RaAlO6I (P312)

The starting structure is a guess, made by putting other elements into another crystal's structure, with its cell estimated from like compounds, by learned potentials and a fit to DFT's volumes.

r2SCAN: meta-GGA DFT (our DFT code), gave the structure
HSE06: hybrid DFT (our DFT code), at the r2SCAN geometry
PBEsol: plane-wave DFT (our DFT code), relaxed for itself

Computing times, on virtual CPUs of a shared AMD EPYC server
Method | k-points | One run
r2SCAN (our DFT code) | 6×6×4 | 33 s on 1 CPU
PBEsol (our DFT code) | 6×6×4 | 19 s on 1 CPU
r2SCAN+D4 (our DFT code) | 6×6×4 | 19 s on 1 CPU
MGGAC (VASP) | 6×6×4 | not given
HSE06 (our DFT code) | 3×3×2 | 43 s on 1 CPU
HSEsol (our DFT code) | 3×3×2 | 45 s on 1 CPU
HSE06+BSE (VASP) | 7×7×5 | not given
One run is the wall time to compute the 9-atom cell from scratch, at fixed geometry with those k-points, plus any analysis of its bands, orbitals and charges, which differs between methods. The time of a method with +BSE in its name includes its semilocal bands and screening, but not the run whose gap it borrows.

Spin-orbit coupling is left out of the properties listed below, though the crystal holds I and Ra. The formation energy's elemental references include the I2 molecule.

The crystal is trigonal (P312). Its primitive cell in extended XYZ format, in Å:
9
Lattice="5.0791 0 0 -2.5396 4.3986 0 0 0 6.0177" pbc="T T T"
O 1.972 0.02 4.08
O 4.076 1.698 4.08
O 1.57 2.681 4.08
O 3.509 2.681 1.938
O 3.107 0.02 1.938
O 1.003 1.698 1.938
Al 0 2.932 3.009
I 2.54 1.466 3.009
Ra 0 0 0

Ra has 6 O at 2.77 Å; Al has 6 O at 1.92 Å; I has 6 O at 1.89 Å.

At 0 K, r2SCAN finds no imaginary vibration at the zone centre.

Property | Method and value
Band gap (eV) | r2SCAN gives 3.40, HSE06 gives 4.55, PBEsol gives 2.58
Formation energy (eV/atom) | r2SCAN gives −1.937, PBEsol gives −1.860
Volume per atom (Å³) | r2SCAN gives 14.94, PBEsol gives 14.85
Mean static permittivity | r2SCAN gives 8.8, PBEsol gives 9.5
Bulk modulus (GPa) | PBEsol gives 97
Harmonic-mean electron mass (m_e) | r2SCAN gives 0.543, PBEsol gives 0.526

In r2SCAN the gap is indirect; the valence edge is mainly O p; the conduction edge is mainly O p and I s. Excitons were added by the Bethe-Salpeter equation (HSE06+BSE, in VASP), on r2SCAN bands moved rigidly to the gap of HSE06. In tests, such excitons' binding energies lay 10 to 90% above those of published calculations. The ions are held still. In a polar crystal their screening weakens the real binding, at times severalfold if it is well under 1 eV. The equation's k-mesh and limited bands can put its refractive index 5% off, or 10% near the absorption edge. HSE06's gap is often 1 to 3 eV too narrow in a wide-gap crystal, and about 1 eV in a thin film, which puts the excitons too low by as much, and an index up to 15% too high. In HSE06+BSE, the lowest direct exciton's binding energy is 1.58 eV and the mean refractive index at 589 nm is 1.84. The binding energy counts from the smallest direct gap, and that exciton is dark or weak.